Relaxed surfaces of S2Nb2P11Ni7Cr3 (P3m1)

Miller indices refer to the conventional cell with roughly a = 3.3 Å, c = 35.1 Å. A slab's termination, or an adsorbate's site, needn't be the most stable one. Unless it was free, the lattice is the bulk crystal's, which may come from another functional.

A (0001) slab (6 Cr, 4 Nb, 14 Ni, 22 P and 4 S atoms), relaxed in r2SCAN with the first 38 atoms held:
50
Lattice="3.3719 0 0 0 5.7779 0 0 0 46.818" pbc="T T F"
Ni 1.686 2.865 11.764
Ni 0 5.754 11.764
P 1.686 0.932 12.991
P 0 3.821 12.991
Ni 1.686 2.863 14.246
Ni 0 5.752 14.246
P 0 1.905 15.534
P 1.686 4.794 15.534
Cr 1.686 2.856 16.891
Cr 0 5.745 16.891
P 0 1.913 18.254
P 1.686 4.802 18.254
Ni 1.686 2.873 19.523
Ni 0 5.762 19.523
P 1.686 0.941 20.796
P 0 3.83 20.796
Cr 1.686 2.888 22.162
Cr 0 5.776 22.162
P 1.686 0.951 23.525
P 0 3.84 23.525
Ni 1.686 2.881 24.798
Ni 0 5.77 24.798
P 0 1.927 26.044
P 1.686 4.816 26.044
Ni 1.686 2.886 27.294
Ni 0 5.775 27.294
P 1.686 0.953 28.562
P 0 3.842 28.562
Cr 0 0.002 29.932
Cr 1.686 2.891 29.932
P 1.686 0.951 31.293
P 0 3.84 31.293
Ni 1.686 2.886 32.579
Ni 0 5.775 32.579
P 0 1.925 33.834
P 1.686 4.814 33.834
Ni 1.686 2.879 35.057
Ni 0 5.768 35.057
S 0 1.911 7.385
S 1.686 4.8 7.385
Nb 1.686 2.869 8.938
Nb 0 5.758 8.938
P 0 1.911 10.577
P 1.686 4.8 10.577
P 1.686 0.945 36.243
P 0 3.834 36.243
Nb 1.686 2.877 37.881
Nb 0 5.766 37.881
S 1.686 0.945 39.433
S 0 3.834 39.433
